Relaxed crystal structures

Dy2PtAl6Si4 (R-3m), relaxed in PBE:
{"group": "R-3m", "cell": {"a": 4.167, "c": 50.737}, "sites": [["Dy", "6c", 0, 0, 0.434], ["Pt", "3a", 0, 0, 0], ["Al", "6c", 0, 0, 0.0503], ["Al", "6c", 0, 0, 0.1851], ["Al", "6c", 0, 0, 0.3178], ["Si", "6c", 0, 0, 0.135], ["Si", "6c", 0, 0, 0.2658]]}

Dy3NiAl3Si2 (P-62m), relaxed in PBE:
{"group": "P-62m", "cell": {"a": 6.849, "c": 4.181}, "sites": [["Dy", "3g", 0.5927, 0, 0.5], ["Al", "3f", 0.2332, 0, 0], ["Si", "2c", "1/3", "2/3", 0], ["Ni", "1b", 0, 0, 0.5]]}

Dy2Rh3Si (R-3m), relaxed in PBE:
{"group": "R-3m", "cell": {"a": 5.574, "c": 11.65}, "sites": [["Dy", "6c", 0, 0, 0.3706], ["Rh", "9d", 0.5, 0, 0.5], ["Si", "3a", 0, 0, 0]]}

Dy2SiTe (R-3m), relaxed in PBE:
{"group": "R-3m", "cell": {"a": 4.213, "c": 21.291}, "sites": [["Dy", "6c", 0, 0, 0.2603], ["Si", "3a", 0, 0, 0], ["Te", "3b", 0, 0, 0.5]]}

Dy3IrAl3Si2 (P-62m), relaxed in PBE:
{"group": "P-62m", "cell": {"a": 6.908, "c": 4.222}, "sites": [["Dy", "3g", 0.5837, 0, 0.5], ["Al", "3f", 0.2325, 0, 0], ["Si", "2c", "1/3", "2/3", 0], ["Ir", "1b", 0, 0, 0.5]]}

Dy3PtAl3Si2 (P-62m), relaxed in PBE:
{"group": "P-62m", "cell": {"a": 6.905, "c": 4.231}, "sites": [["Dy", "3g", 0.5823, 0, 0.5], ["Al", "3f", 0.2371, 0, 0], ["Si", "2c", "1/3", "2/3", 0], ["Pt", "1b", 0, 0, 0.5]]}

Dy3RuAl3Si2 (P-62m), relaxed in PBE:
{"group": "P-62m", "cell": {"a": 6.888, "c": 4.256}, "sites": [["Dy", "3g", 0.5807, 0, 0.5], ["Al", "3f", 0.231, 0, 0], ["Si", "2c", "1/3", "2/3", 0], ["Ru", "1b", 0, 0, 0.5]]}

DyRh2Si (Cmcm), relaxed in PBE:
{"group": "Cmcm", "cell": {"a": 3.987, "b": 17.538, "c": 4.068}, "sites": [["Dy", "4c", 0, 0.0976, 0.25], ["Si", "4c", 0, 0.3231, 0.25], ["Rh", "4c", 0, 0.455, 0.25], ["Rh", "4c", 0, 0.7496, 0.25]]}

DyIr2AlSi (P4/nmm), relaxed in PBE:
{"group": "P4/nmm", "origin": 2, "cell": {"a": 4.073, "c": 10.444}, "sites": [["Dy", "2c", 0.25, 0.25, 0.7568], ["Ir", "2a", 0.75, 0.25, 0], ["Si", "2c", 0.25, 0.25, 0.1244], ["Ir", "2c", 0.25, 0.25, 0.3535], ["Al", "2b", 0.75, 0.25, 0.5]]}

DyPt2AlSi (P4/nmm), relaxed in PBE:
{"group": "P4/nmm", "origin": 2, "cell": {"a": 4.163, "c": 10.347}, "sites": [["Dy", "2c", 0.25, 0.25, 0.7542], ["Pt", "2a", 0.75, 0.25, 0], ["Si", "2c", 0.25, 0.25, 0.1304], ["Pt", "2c", 0.25, 0.25, 0.3579], ["Al", "2b", 0.75, 0.25, 0.5]]}

DyPt2ZnSi (P4/nmm), relaxed in PBE:
{"group": "P4/nmm", "origin": 2, "cell": {"a": 4.065, "c": 10.843}, "sites": [["Dy", "2c", 0.25, 0.25, 0.7524], ["Pt", "2a", 0.75, 0.25, 0], ["Si", "2c", 0.25, 0.25, 0.1282], ["Pt", "2c", 0.25, 0.25, 0.3442], ["Zn", "2b", 0.75, 0.25, 0.5]]}

DyIr2BeSi (P4/nmm), relaxed in PBE:
{"group": "P4/nmm", "origin": 2, "cell": {"a": 4.072, "c": 9.495}, "sites": [["Dy", "2c", 0.25, 0.25, 0.7396], ["Ir", "2a", 0.75, 0.25, 0], ["Si", "2c", 0.25, 0.25, 0.1388], ["Ir", "2c", 0.25, 0.25, 0.3907], ["Be", "2b", 0.75, 0.25, 0.5]]}

DyIr2Si (I41/amd), relaxed in PBE:
{"group": "I4_1/amd", "origin": 1, "cell": {"a": 4.072, "c": 34.818}, "sites": [["Dy", "8e", 0, 0, 0.3249], ["Ir", "4a", 0, 0, 0], ["Ir", "4b", 0, 0, 0.5], ["Ir", "8e", 0, 0, 0.146], ["Si", "8e", 0, 0, 0.213]]}
